Relaxed surfaces of Os3Ir (P63/mmc)

Miller indices refer to the conventional cell with roughly a = 5.5 Å, c = 4.3 Å. A slab's termination, or an adsorbate's site, needn't be the most stable one. Unless it was free, the lattice is the bulk crystal's, which may come from another functional.

A (0001) slab (4 Ir and 12 Os atoms), relaxed in RPBE:
16
Lattice="5.5275 0 0 -2.7638 4.787 0 0 0 20.9374" pbc="T T F"
Os 0 1.522 7.245
Ir 2.764 1.596 7.235
Os -1.445 4.026 7.245
Os 1.445 4.026 7.245
Os 1.388 0.801 9.372
Os 4.14 0.801 9.372
Ir 0 3.191 9.385
Os 2.764 3.185 9.372
Os 0 1.602 11.566
Ir 2.764 1.596 11.552
Os -1.376 3.986 11.566
Os 1.376 3.986 11.566
Os 1.318 0.761 13.693
Os 4.209 0.761 13.693
Ir 0 3.191 13.703
Os 2.764 3.265 13.693

A (0001) slab with H2O added as an adsorbate (2 H, 4 Ir, 1 O and 12 Os atoms), relaxed in RPBE with the first 8 atoms held:
19
Lattice="5.5275 0 0 -2.7638 4.787 0 0 0 20.9374" pbc="T T F"
Os 0 1.522 5.995
Ir 2.764 1.596 5.985
Os -1.445 4.026 5.995
Os 1.445 4.026 5.995
Os 1.388 0.801 8.122
Os 4.14 0.801 8.122
Ir 0 3.191 8.135
Os 2.764 3.185 8.122
Os -0.001 1.602 10.311
Ir 2.763 1.591 10.317
Os -1.374 3.993 10.33
Os 1.371 3.992 10.328
Os 1.309 0.766 12.432
Os 4.218 0.763 12.428
Ir -0.001 3.197 12.45
Os 2.758 3.246 12.465
O 2.852 3.08 14.917
H 2.805 2.104 14.966
H -1.718 3.272 14.984

A (0001) slab with H2O added as an adsorbate (2 H, 4 Ir, 1 O and 12 Os atoms), relaxed in RPBE with the first 8 atoms held:
19
Lattice="5.5275 0 0 -2.7638 4.787 0 0 0 20.9374" pbc="T T F"
Os 0 1.522 5.995
Ir 2.764 1.596 5.985
Os -1.445 4.026 5.995
Os 1.445 4.026 5.995
Os 1.388 0.801 8.122
Os 4.14 0.801 8.122
Ir 0 3.191 8.135
Os 2.764 3.185 8.122
Os 0 1.601 10.333
Ir 2.763 1.596 10.311
Os -1.378 3.987 10.33
Os 1.377 3.986 10.333
Os 1.322 0.764 12.434
Os 4.205 0.764 12.436
Os 2.763 3.26 12.434
Ir -0.007 3.195 12.48
H 0.225 2.174 15.104
O 0.088 3.141 15.075
H 0.993 3.505 15.104

A (0001) slab with NH3 added as an adsorbate (3 H, 4 Ir, 1 N and 12 Os atoms), relaxed in RPBE with the first 8 atoms held:
20
Lattice="5.5275 0 0 -2.7638 4.787 0 0 0 20.9374" pbc="T T F"
Os 0 1.522 5.995
Ir 2.764 1.596 5.985
Os -1.445 4.026 5.995
Os 1.445 4.026 5.995
Os 1.388 0.801 8.122
Os 4.14 0.801 8.122
Ir 0 3.191 8.135
Os 2.764 3.185 8.122
Os 0 1.601 10.303
Ir 2.764 1.588 10.319
Os -1.371 3.994 10.326
Os 1.371 3.994 10.326
Os 1.309 0.768 12.424
Os 4.218 0.768 12.424
Ir 0 3.195 12.447
Os 2.764 3.21 12.479
N 2.764 3.143 14.726
H 2.764 2.17 15.04
H -1.927 3.616 15.073
H 1.927 3.616 15.073

A (0001) slab with NH3 added as an adsorbate (3 H, 4 Ir, 1 N and 12 Os atoms), relaxed in RPBE with the first 8 atoms held:
20
Lattice="5.5275 0 0 -2.7638 4.787 0 0 0 20.9374" pbc="T T F"
Os 0 1.522 5.995
Ir 2.764 1.596 5.985
Os -1.445 4.026 5.995
Os 1.445 4.026 5.995
Os 1.388 0.801 8.122
Os 4.14 0.801 8.122
Ir 0 3.191 8.135
Os 2.764 3.185 8.122
Os 0.001 1.597 10.333
Ir 2.764 1.594 10.308
Os -1.378 3.985 10.333
Os 1.379 3.986 10.333
Os 1.333 0.767 12.429
Os 4.198 0.767 12.43
Os 2.766 3.249 12.43
Ir 0.002 3.189 12.509
N 0.004 3.189 14.725
H -0.024 2.222 15.057
H 0.856 3.648 15.056
H -0.819 3.697 15.058
